Relaxed structures from a DFT study of these cases:
- an O vacancy with added N near the interface of amorphous Al2O3 on amorphous InGaZnO4
- an O vacancy near the interface of amorphous Al2O3 on amorphous InGaZnO4

They can include metastable forms and reference structures, such as a clean host or a free molecule. Learned potentials proposed many of the starting structures, and made any amorphous part.

A periodic cell (Al52Ga20In20NO157Zn20, charge +2, net moment 1 μB), relaxed in r2SCAN:
270
Lattice="11 0 0 0 11 0 0 0 25.6374" pbc="T T T"
O 7.576 9.491 0.234
Ga 8.303 3.768 0.312
O 0.288 9.937 0.251
In 2.585 3.962 0.49
O 5.694 7.185 0.626
Zn 6.981 0.272 0.713
Zn 3.562 0.558 0.688
In 9.418 9.114 1.047
Ga 5.698 5.308 1.064
O 8.978 5.345 1.086
In 3.583 7.522 1.074
O 1.407 7.74 1.15
O 5.868 3.253 1.176
In 10.96 6.165 1.188
O 3.846 5.389 1.347
O 3.1 2.226 1.65
O 9.089 2.679 1.61
Zn 10.989 2.921 1.641
O 3.34 9.836 1.603
O 0.422 0.998 1.752
Zn 1.465 9.668 1.849
O 0.931 4.487 2.204
O 5.816 0.313 2.374
O 8.759 10.656 2.428
O 9.622 7.575 2.536
Ga 5.766 2.15 2.575
O 6.387 5.587 2.857
Zn 8.436 5.845 2.924
Ga 10.334 0.346 3.061
O 4.288 7.722 3.084
Ga 2.815 2.058 3.437
Zn 8.827 2.918 3.494
O 0.36 9.765 3.486
In 4.257 9.911 3.49
O 1.002 6.736 3.722
O 7.13 2.143 3.829
O 4.565 2.728 3.892
Zn 4.928 4.745 3.917
Ga 1.308 4.893 3.99
Ga 10.703 8.022 3.973
In 7.333 10.963 4.104
O 2.912 0.406 4.18
Zn 2.83 7.153 4.224
O 9.337 4.586 4.252
In 6.016 7.356 4.269
O 1.63 3.029 4.411
O 10.088 1.511 4.471
O 5.991 9.425 4.507
O 3.169 5.231 4.59
O 7.912 6.939 4.976
Zn 1.577 10.245 4.988
O 2.909 8.865 5.09
O 8.734 10.081 5.417
Ga 5.678 2.481 5.487
O 6.101 4.299 5.51
Zn 0.105 2.989 5.68
O 10.63 8.173 5.784
O 0.814 4.925 5.915
In 8.222 5.035 5.916
O 6.577 0.971 5.951
O 5.045 6.857 6.107
In 9.738 0.561 6.41
In 2.769 4.093 6.403
In 8.622 8.272 6.547
O 4.117 2.385 6.62
Zn 0.225 6.547 6.71
O 0.807 10.805 6.694
In 3.838 8.312 6.875
Zn 2.688 0.966 7.07
O 9.73 2.616 7.054
O 1.486 2.589 7.248
Zn 5.596 5.386 7.301
O 4.098 10.418 7.268
O 9.34 6.329 7.385
O 1.713 7.688 7.552
In 6.278 10.826 7.61
O 7.381 4.396 7.727
O 7.01 8.842 7.766
Ga 0.781 9.299 7.784
O 8.376 0.417 8.059
O 3.957 4.54 8.124
In 8.01 2.522 8.411
O 10.069 9.06 8.516
Ga 4.335 2.687 8.591
O 6.015 1.88 8.694
In 0.166 3.009 8.823
Zn 8.399 5.516 8.968
O 4.146 8.32 8.996
O 3.254 1.142 9.114
O 5.923 6.098 9.206
Ga 3.815 10.223 9.165
O 1.893 9.755 9.29
Zn 2.223 7.661 9.509
O 10.887 1.095 9.611
O 9.31 3.787 9.635
In 6.253 8.149 9.584
O 5.635 10.357 9.771
In 9.31 10.832 9.834
Ga 9.95 7.85 9.962
Zn 1.598 0.48 10.143
O 1.441 3.842 10.244
Ga 4.603 5.247 10.166
O 8.273 7.071 10.167
O 0.464 6.918 10.279
O 4.375 3.396 10.415
Zn 6.071 1.17 10.55
O 8.028 1.348 10.591
O 3.16 6.414 10.688
O 9.803 9.303 11.187
Ga 2.768 2.958 11.301
In 8.942 2.901 11.571
In 1.353 5.501 11.565
O 2.127 1.306 11.768
O 3.371 9.288 11.818
O 5.396 5.876 11.886
Zn 7.41 6.276 11.859
Ga 4.248 7.482 11.903
O 5.905 8.457 11.931
O 5.175 1.193 12.234
O 8.219 4.635 12.4
Zn 4.96 10.297 12.391
O 10.657 2.623 12.573
O 2.748 4.243 12.613
Ga 9.847 8.587 12.864
Ga 0.868 1.141 13.126
O 8.271 7.67 13.153
O 0.586 8.001 13.272
Ga 2.295 8.989 13.322
Zn 4.339 4.934 13.395
O 0.288 5.339 13.409
O 3.318 7.234 13.451
Ga 5.891 2.054 13.65
O 7.76 2.229 13.638
Ga 6.679 8.413 13.733
N 10.004 0.112 13.854
O 5.868 3.868 13.946
O 1.563 10.617 13.919
Al 0.029 3.701 14.017
Al 7.732 4.095 14.007
O 6.261 10.172 14.045
O 9.691 9.827 14.288
O 1.116 2.381 14.43
Al 0.566 6.685 14.517
O 9.431 3.667 14.912
O 7.501 5.566 15.007
O 3.119 9.128 15.083
In 9.08 1.491 15.18
O 5.776 7.589 15.198
Al 3.649 7.426 15.304
O 5.391 1.469 15.376
O 4.178 5.659 15.374
O 1.95 6.627 15.547
O 10.181 7.161 15.5
Al 2.01 10.372 15.691
Al 6.171 10.9 15.653
Al 5.882 5.685 15.835
O 3.135 3.37 15.883
O 0.703 4.256 16.035
Al 9.911 8.913 15.962
Al 2.507 5.006 16.102
Al 8.592 6.486 16.095
Al 1.502 2.481 16.159
O 7.825 0.19 16.273
O 2.313 0.944 16.345
O 8.248 8.321 16.258
O 0.453 9.658 16.366
Al 4.659 2.744 16.466
O 10.639 1.932 16.637
Al 10.039 3.688 16.732
O 5.826 4.098 16.787
O 5.512 9.724 16.771
Al 6.584 8.268 16.904
O 8.087 2.656 17.197
O 8.962 5.093 17.167
O 6.801 6.449 17.289
O 3.941 7.601 17.276
Al 7.375 4.188 17.629
O 2.731 10.082 17.671
Al 7.882 1.04 17.862
O 2.526 5.207 17.863
Al 4.202 9.244 17.857
O 4.34 1.902 17.963
O 1.613 2.592 18.098
Al 0.982 9.559 18.11
Al 2.664 1.01 18.186
Al 2.76 6.848 18.394
O 1.39 7.912 18.548
Al 10.908 1.779 18.634
O 10.354 3.525 18.558
O 10.232 9.076 18.632
O 6.463 0.454 18.68
Al 1.217 4.291 18.736
O 6.802 8.505 18.684
O 0.914 0.206 18.824
O 9.345 0.774 18.784
O 0.153 5.726 18.932
Al 7.243 6.785 19.119
O 7.525 4.684 19.312
Al 9.491 5.03 19.289
O 8.974 6.809 19.319
Al 10.731 7.418 19.312
Al 5.121 1.456 19.523
O 4.577 9.283 19.633
Al 9.496 10.274 19.707
Al 6.394 9.919 19.832
O 3.364 0.813 19.908
O 3.48 6.715 19.997
O 5.976 6.349 20.284
O 0.479 1.921 20.447
O 1.919 4.239 20.408
O 6.019 2.76 20.462
O 8.005 10.163 20.544
Al 0.995 0.203 20.732
Al 6.179 4.591 20.782
Al 4.882 7.72 20.769
O 2.048 9.733 20.843
O 5.582 0.302 20.922
O 9.798 4.704 21.001
O 0.126 7.452 21.039
Al 3.761 10.38 21
Al 2.984 5.466 21.131
O 10.462 10.388 21.12
Al 1.317 2.978 21.521
O 6.253 8.722 21.453
O 4.423 4.551 21.645
Al 6.624 1.625 21.842
Al 1.665 8.178 21.802
Al 0.094 5.772 21.878
O 3.651 8.321 21.997
O 1.871 6.305 22.211
Al 7.61 9.597 22.173
O 8.28 2.335 22.268
O 7.203 4.859 22.294
Al 8.872 4.182 22.424
O 1.026 0.489 22.543
O 2.728 2.448 22.513
O 0.493 3.993 22.673
O 3.878 10.923 22.794
Al 4.176 3.353 22.928
Al 10.628 10.258 22.902
O 7.012 0.09 23.035
O 9.087 9.078 23.02
O 5.63 2.369 23.143
O 9.819 5.933 23.146
Al 2.493 0.858 23.329
O 0.788 8.877 23.296
O 5.038 6.471 23.521
Al 4.162 7.943 23.633
Al 6.583 5.776 23.695
Al 9.297 7.463 23.792
Al 5.367 10.851 23.772
Al 8.72 1.723 23.891
O 10.022 0.546 24.207
O 9.328 3.544 24.214
O 7.589 7.174 24.195
O 5.382 9.138 24.254
Al 0.107 3.971 24.357
O 4.086 3.495 24.691
O 2.845 8.059 24.768
O 2.159 0.556 24.988
Al 5.733 2.653 25.032
Al 1.061 8.412 25.03
O 6.699 4.621 25.081
O 7.519 1.964 25.197
O 1.011 5.18 25.241
Al 6.573 8.234 25.205
O 5.217 0.825 25.264
O 10.286 7.681 25.253
O 0.603 2.608 25.36
Al 0.458 0.772 25.518

A periodic cell (Al52Ga20In20NO157Zn20, charge +2, net moment 1 μB), relaxed in r2SCAN:
270
Lattice="11 0 0 0 11 0 0 0 25.6374" pbc="T T T"
O 7.571 9.491 0.228
O 0.283 9.935 0.247
Ga 8.316 3.769 0.301
In 2.589 3.97 0.486
O 5.705 7.194 0.648
Zn 6.976 0.269 0.718
Zn 3.554 0.568 0.691
In 9.414 9.117 1.033
Ga 5.703 5.311 1.06
O 8.986 5.349 1.081
In 3.59 7.531 1.078
O 5.849 3.252 1.17
In 10.961 6.167 1.169
O 1.408 7.741 1.153
O 3.85 5.395 1.353
O 9.098 2.689 1.608
Zn 0.001 2.928 1.631
O 3.326 9.859 1.627
O 0.416 1 1.745
O 3.081 2.231 1.659
Zn 1.452 9.669 1.848
O 0.931 4.503 2.202
O 5.807 0.323 2.384
O 8.746 10.665 2.421
O 9.617 7.589 2.531
Ga 5.759 2.161 2.572
O 6.394 5.596 2.854
Zn 8.439 5.859 2.912
Ga 10.317 0.365 3.051
O 4.289 7.742 3.087
Ga 2.812 2.083 3.45
Zn 8.825 2.945 3.486
O 0.347 9.784 3.483
In 4.244 9.937 3.509
O 0.993 6.761 3.731
O 7.128 2.166 3.82
O 4.564 2.758 3.886
Zn 4.925 4.772 3.906
Ga 1.302 4.921 3.986
Ga 10.688 8.042 3.972
In 7.323 10.984 4.1
O 2.914 0.449 4.241
Zn 2.822 7.18 4.217
O 9.347 4.607 4.251
In 6.021 7.377 4.256
O 1.626 3.061 4.419
O 10.087 1.536 4.464
O 5.981 9.447 4.522
O 3.168 5.261 4.584
O 7.916 6.969 4.967
Zn 1.552 10.262 4.985
O 2.896 8.893 5.079
O 8.722 10.119 5.422
Ga 5.687 2.521 5.474
O 6.113 4.335 5.503
Zn 0.102 3.034 5.678
O 10.626 8.221 5.786
O 0.815 4.971 5.921
In 8.232 5.067 5.913
O 6.585 1.016 5.952
O 5.045 6.882 6.099
In 9.73 0.608 6.401
In 2.77 4.147 6.403
In 8.614 8.304 6.539
O 4.119 2.447 6.602
Zn 0.228 6.597 6.716
O 0.8 10.853 6.693
In 3.847 8.347 6.855
Zn 2.707 1.014 6.992
O 9.719 2.682 7.05
O 4.127 10.448 7.228
O 1.486 2.652 7.263
Zn 5.611 5.427 7.295
O 9.337 6.372 7.372
O 1.717 7.744 7.54
In 6.303 10.856 7.597
O 7.383 4.455 7.734
O 7.015 8.871 7.766
Ga 0.771 9.343 7.785
O 8.387 0.472 8.053
O 3.972 4.584 8.139
In 7.998 2.578 8.416
Ga 4.332 2.729 8.581
O 10.075 9.153 8.566
O 6.003 1.935 8.705
In 0.136 3.114 8.8
O 3.265 1.187 9.028
Zn 8.391 5.608 8.97
O 4.15 8.36 8.983
Ga 3.831 10.274 9.115
O 5.939 6.151 9.213
O 1.915 9.824 9.267
Zn 2.252 7.746 9.497
O 10.887 1.226 9.642
In 6.262 8.201 9.6
O 9.299 3.881 9.655
O 5.642 10.389 9.746
In 9.335 10.927 9.846
Zn 1.608 0.59 10.012
Ga 4.607 5.295 10.139
Ga 9.928 7.991 10.06
O 0.46 7.054 10.213
O 8.275 7.152 10.192
O 1.389 3.94 10.273
O 4.328 3.462 10.444
O 8.022 1.451 10.517
Zn 6.069 1.182 10.55
O 3.135 6.432 10.677
Ga 2.725 3.067 11.279
O 9.791 9.447 11.267
In 1.282 5.67 11.502
O 2.325 1.326 11.634
In 8.787 3.03 11.574
O 5.34 5.836 11.901
Zn 7.433 6.376 11.924
Ga 4.258 7.466 11.918
O 5.916 8.418 11.928
O 3.359 9.251 11.867
O 5.143 1.153 12.205
Zn 4.945 10.265 12.421
O 8.15 4.713 12.471
O 10.64 2.823 12.583
O 2.505 4.196 12.775
N 10.5 1.471 12.909
Ga 9.816 8.872 13.033
Ga 1.339 0.939 13.092
O 8.297 7.767 13.167
O 0.253 5.409 13.306
O 0.53 8.032 13.295
O 7.731 2.147 13.398
Zn 4.31 4.905 13.405
O 3.306 7.153 13.445
Ga 2.291 8.862 13.363
Ga 5.888 2.012 13.61
Ga 6.702 8.414 13.785
Al 0.829 3.829 13.854
O 5.849 3.818 13.964
O 6.228 10.158 14.044
O 1.517 10.442 13.99
Al 7.726 4.043 14.072
O 1.402 2.249 14.302
Al 0.528 6.684 14.52
O 9.587 9.983 14.47
In 9.227 1.199 14.777
O 9.149 3.417 15.01
O 7.495 5.575 15.016
O 3.186 9.086 15.086
O 5.767 7.565 15.215
O 5.38 1.435 15.335
Al 3.668 7.392 15.323
O 4.186 5.627 15.36
O 1.956 6.624 15.522
O 10.173 7.136 15.518
O 0.866 4.218 15.659
Al 6.184 10.892 15.654
Al 5.889 5.669 15.839
Al 2.038 10.264 15.77
O 3.18 3.328 15.884
Al 9.887 8.931 15.898
Al 1.506 2.425 16.098
Al 2.538 4.975 16.06
Al 8.621 6.448 16.11
O 7.833 0.31 16.18
O 2.316 0.883 16.328
O 8.248 8.272 16.316
Al 4.691 2.701 16.443
O 0.479 9.555 16.404
O 10.648 1.85 16.497
Al 9.681 3.4 16.72
O 5.818 4.072 16.775
O 5.545 9.7 16.784
Al 6.593 8.223 16.937
O 8.935 5.047 17.194
O 6.754 6.396 17.337
O 3.949 7.559 17.281
O 8.062 2.695 17.421
Al 7.303 4.237 17.691
O 2.743 10.025 17.659
Al 7.912 1.018 17.823
O 2.472 5.174 17.817
O 4.367 1.851 17.935
Al 4.224 9.206 17.859
O 1.607 2.56 18.033
Al 0.974 9.506 18.136
Al 2.68 0.981 18.159
Al 2.751 6.803 18.38
O 10.37 3.467 18.476
Al 10.94 1.727 18.6
O 1.396 7.867 18.582
O 6.501 0.419 18.669
O 9.382 0.719 18.735
Al 1.194 4.243 18.714
O 6.792 8.47 18.716
O 10.252 9.047 18.693
O 0.949 0.174 18.814
O 0.154 5.684 18.953
Al 9.493 4.995 19.24
Al 7.241 6.755 19.165
O 8.979 6.78 19.308
Al 10.726 7.385 19.324
O 7.489 4.717 19.365
Al 5.149 1.438 19.5
O 4.574 9.271 19.639
Al 9.498 10.254 19.716
Al 6.402 9.904 19.835
O 3.375 0.808 19.886
O 3.49 6.675 19.973
O 5.972 6.355 20.344
O 0.495 1.902 20.415
O 1.936 4.194 20.378
O 6.012 2.752 20.461
O 8.008 10.151 20.555
Al 1.002 0.186 20.725
Al 6.17 4.586 20.805
Al 4.869 7.714 20.77
O 5.588 0.296 20.91
O 2.06 9.722 20.851
O 9.788 4.667 20.971
Al 3.769 10.393 20.982
Al 2.979 5.437 21.109
O 0.111 7.438 21.053
O 10.463 10.393 21.126
Al 1.323 2.951 21.506
O 6.234 8.73 21.473
O 4.42 4.545 21.656
Al 6.619 1.618 21.837
Al 1.665 8.155 21.799
Al 0.082 5.745 21.851
O 3.634 8.261 22.006
O 1.858 6.266 22.186
Al 7.606 9.59 22.181
O 8.277 2.319 22.266
O 7.202 4.839 22.312
Al 8.872 4.161 22.407
O 1.028 0.492 22.537
O 2.732 2.436 22.512
O 0.482 3.964 22.652
O 3.882 10.907 22.784
Al 4.174 3.345 22.932
Al 10.631 10.253 22.899
O 7.009 0.086 23.041
O 9.09 9.071 23.021
O 5.629 2.361 23.146
O 9.815 5.911 23.129
Al 2.498 0.844 23.324
O 0.794 8.872 23.293
O 5.042 6.45 23.58
Al 4.162 7.921 23.64
Al 6.594 5.765 23.704
Al 9.306 7.448 23.778
Al 5.365 10.838 23.773
Al 8.713 1.71 23.89
O 10.023 0.54 24.205
O 9.329 3.531 24.211
O 7.598 7.168 24.196
Al 0.11 3.96 24.34
O 5.377 9.126 24.257
O 4.086 3.486 24.695
O 2.848 8.057 24.777
O 2.159 0.544 24.984
Al 5.732 2.641 25.033
Al 1.064 8.411 25.027
O 6.713 4.619 25.095
O 7.517 1.957 25.202
O 1.012 5.172 25.227
O 10.292 7.673 25.242
Al 6.575 8.226 25.202
O 5.211 0.815 25.266
O 0.61 2.604 25.354
Al 0.456 0.771 25.51

A periodic cell (Al52Ga20In20NO157Zn20, charge +1), relaxed in r2SCAN:
270
Lattice="11 0 0 0 11 0 0 0 25.6374" pbc="T T T"
O 7.59 9.485 0.234
O 0.272 9.917 0.239
Ga 8.291 3.741 0.314
In 2.575 3.967 0.504
O 5.707 7.182 0.625
Zn 6.924 0.246 0.672
Zn 3.536 0.555 0.68
Ga 5.704 5.309 1.08
O 8.985 5.321 1.062
In 10.96 6.144 1.147
In 3.59 7.531 1.08
O 1.398 7.724 1.116
In 9.423 9.094 1.083
O 5.867 3.23 1.178
O 3.85 5.4 1.319
O 3.079 2.218 1.633
O 9.075 2.662 1.616
Zn 10.984 2.89 1.64
O 3.365 9.814 1.582
O 0.402 0.969 1.748
Zn 1.488 9.653 1.824
O 0.938 4.472 2.166
O 5.843 0.292 2.343
O 9.673 7.521 2.534
O 8.836 10.576 2.534
Ga 5.849 2.115 2.577
O 6.442 5.574 2.854
Zn 8.483 5.789 2.928
Ga 10.409 0.307 3.136
O 4.385 7.726 3.069
Ga 2.888 2.048 3.435
Zn 8.893 2.869 3.529
O 0.442 9.724 3.483
In 4.348 9.906 3.461
O 1.132 6.742 3.665
O 7.196 2.086 3.838
O 4.642 2.708 3.877
Ga 1.389 4.901 3.94
Zn 5.053 4.715 3.972
Ga 10.788 7.969 3.952
O 2.967 0.379 4.138
O 9.385 4.561 4.247
Zn 2.951 7.145 4.249
In 7.464 10.938 4.21
In 6.111 7.355 4.295
O 1.686 3.037 4.367
O 10.152 1.485 4.53
O 3.262 5.215 4.527
O 6.089 9.42 4.481
Zn 1.666 10.182 4.987
O 7.985 6.933 5.056
O 3.041 8.857 5.098
Ga 5.754 2.439 5.495
O 6.218 4.249 5.543
Zn 0.145 3.012 5.639
O 8.845 10.137 5.603
O 10.722 8.141 5.745
O 0.889 4.959 5.854
O 6.648 0.939 5.982
In 8.345 5.017 5.972
O 5.097 6.835 6.102
In 2.839 4.105 6.332
O 4.151 2.368 6.546
In 9.885 0.597 6.629
In 8.77 8.276 6.645
Zn 0.364 6.577 6.726
O 0.96 10.789 6.688
In 3.962 8.336 6.906
Zn 2.744 0.968 7.039
O 9.736 2.727 7.034
O 1.536 2.647 7.194
Zn 5.687 5.407 7.335
O 4.218 10.43 7.287
O 9.49 6.293 7.398
O 1.835 7.724 7.575
In 6.426 10.845 7.689
O 7.471 4.465 7.807
O 7.09 8.834 7.815
Ga 0.891 9.333 7.862
O 4.01 4.549 8.033
O 8.476 0.461 8.238
In 8.072 2.586 8.509
Ga 4.399 2.741 8.5
O 10.192 8.996 8.509
O 6.055 1.925 8.619
In 0.242 3.123 8.757
O 3.333 1.221 9.048
Zn 8.567 5.56 9.013
O 4.249 8.358 9.036
O 0.036 1.07 9.134
O 6 6.152 9.226
Ga 3.903 10.267 9.17
O 2.004 9.82 9.337
Zn 2.345 7.696 9.535
O 9.474 3.845 9.717
In 6.36 8.188 9.655
O 5.688 10.431 9.833
Zn 1.659 0.639 10.021
In 9.472 0.129 10.135
Ga 10.052 7.959 10.085
O 8.398 7.074 10.23
O 1.424 3.857 10.347
Ga 4.795 5.307 10.281
O 4.504 3.465 10.371
O 0.599 7.025 10.367
Zn 6.05 1.319 10.522
O 7.962 1.64 10.567
O 3.29 6.423 10.706
Ga 2.907 3.067 11.243
O 9.755 9.375 11.232
In 1.465 5.591 11.619
O 2.358 1.386 11.658
In 9.135 2.921 11.685
O 3.416 9.335 11.818
Ga 4.304 7.526 11.945
N 10.385 1.155 11.991
O 5.525 5.928 11.981
Zn 7.679 6.367 11.991
O 5.946 8.499 11.953
O 5.259 1.217 12.249
Zn 5.042 10.327 12.323
O 8.335 4.617 12.498
O 2.834 4.28 12.618
Ga 1.06 1.228 12.934
O 9.722 0.314 12.993
Ga 9.796 9.203 13.111
O 8.351 7.837 13.219
Ga 2.272 9.076 13.255
Zn 4.452 4.908 13.383
O 0.32 5.487 13.439
O 3.245 7.27 13.41
O 0.517 8.268 13.351
Ga 6.012 1.981 13.69
O 7.879 2.196 13.826
Ga 6.729 8.448 13.79
O 5.929 3.799 13.925
O 1.498 10.728 13.863
Al 7.754 4.067 14.09
O 6.253 10.193 14.077
O 0.784 2.521 14.198
Al 0.013 4.08 14.419
Al 0.556 6.916 14.499
O 9.43 9.783 14.837
In 9.233 0.904 14.96
O 9.373 3.902 14.998
O 7.422 5.577 15.05
O 3.103 9.19 15.02
O 5.739 7.594 15.224
O 4.135 5.669 15.315
Al 3.605 7.466 15.258
O 5.303 1.429 15.358
O 1.935 6.669 15.532
O 10.233 7.096 15.629
Al 1.934 10.377 15.605
Al 6.112 10.887 15.688
O 3.049 3.339 15.776
Al 5.806 5.702 15.857
Al 1.373 2.488 16.05
O 0.739 4.267 16.032
Al 2.503 5.021 16.043
Al 8.665 6.386 16.043
Al 9.873 8.818 16.244
O 7.72 0.282 16.304
O 2.171 0.955 16.26
Al 4.567 2.712 16.398
O 0.535 9.55 16.364
O 10.472 1.882 16.451
O 8.208 8.081 16.468
O 5.695 4.065 16.743
Al 9.593 3.46 16.795
O 5.505 9.685 16.802
Al 6.52 8.168 16.956
O 3.861 7.634 17.247
O 7.952 2.766 17.335
O 8.826 5.091 17.267
O 6.526 6.332 17.439
Al 7.157 4.32 17.696
O 2.744 10.156 17.681
O 2.492 5.195 17.816
Al 7.804 1.1 17.859
O 4.249 1.9 17.92
Al 4.175 9.253 17.859
O 1.493 2.558 18.022
Al 2.6 1.02 18.129
Al 1.023 9.55 18.074
Al 2.715 6.839 18.357
O 10.263 3.463 18.516
O 10.145 9.047 18.452
Al 1.134 4.285 18.629
O 1.352 7.91 18.574
O 6.396 0.478 18.683
O 9.293 0.769 18.744
Al 10.862 1.756 18.68
O 6.716 8.473 18.732
O 0.847 0.175 18.805
O 0.068 5.708 18.844
Al 9.408 5.024 19.243
Al 7.168 6.769 19.192
Al 10.67 7.394 19.27
O 7.421 4.716 19.392
O 8.911 6.813 19.366
Al 5.048 1.479 19.499
O 4.516 9.299 19.641
Al 9.451 10.241 19.629
Al 6.337 9.928 19.827
O 3.283 0.854 19.892
O 3.442 6.702 19.955
O 1.855 4.222 20.326
O 0.436 1.889 20.441
O 5.919 6.368 20.391
O 5.946 2.769 20.453
O 7.97 10.152 20.504
Al 0.966 0.167 20.708
Al 6.114 4.598 20.827
Al 4.819 7.736 20.772
O 2.038 9.718 20.824
O 5.512 0.32 20.905
O 9.758 4.681 20.956
O 0.092 7.442 20.989
O 10.437 10.32 21.045
Al 3.725 10.429 20.969
Al 2.927 5.444 21.073
Al 1.282 2.978 21.478
O 6.183 8.765 21.459
O 4.348 4.538 21.642
Al 6.571 1.634 21.826
Al 0.041 5.759 21.836
Al 1.642 8.15 21.777
O 3.592 8.25 22.011
Al 7.574 9.601 22.145
O 8.24 2.322 22.241
O 1.811 6.265 22.161
O 7.165 4.836 22.317
Al 8.842 4.173 22.401
O 0.982 0.444 22.513
O 2.673 2.434 22.499
O 0.442 3.97 22.637
O 3.832 10.906 22.775
Al 4.12 3.346 22.933
Al 10.588 10.224 22.859
O 6.968 0.09 23.003
O 9.051 9.067 22.981
O 5.589 2.377 23.131
O 9.773 5.931 23.1
Al 2.44 0.836 23.312
O 0.75 8.843 23.266
O 5.013 6.438 23.556
Al 4.145 7.913 23.639
Al 6.566 5.763 23.716
Al 5.328 10.831 23.747
Al 9.275 7.457 23.774
Al 8.694 1.712 23.866
O 9.987 0.518 24.169
O 9.302 3.529 24.187
O 7.572 7.171 24.185
O 5.369 9.124 24.247
Al 0.089 3.929 24.332
O 4.053 3.476 24.693
O 2.829 8.06 24.761
O 2.126 0.535 24.972
Al 5.708 2.647 25.029
Al 1.043 8.4 25.012
O 6.688 4.607 25.093
O 5.185 0.812 25.232
O 7.497 1.947 25.176
O 0.999 5.145 25.198
O 10.264 7.67 25.233
Al 6.573 8.235 25.205
O 0.553 2.569 25.343
Al 0.423 0.744 25.514
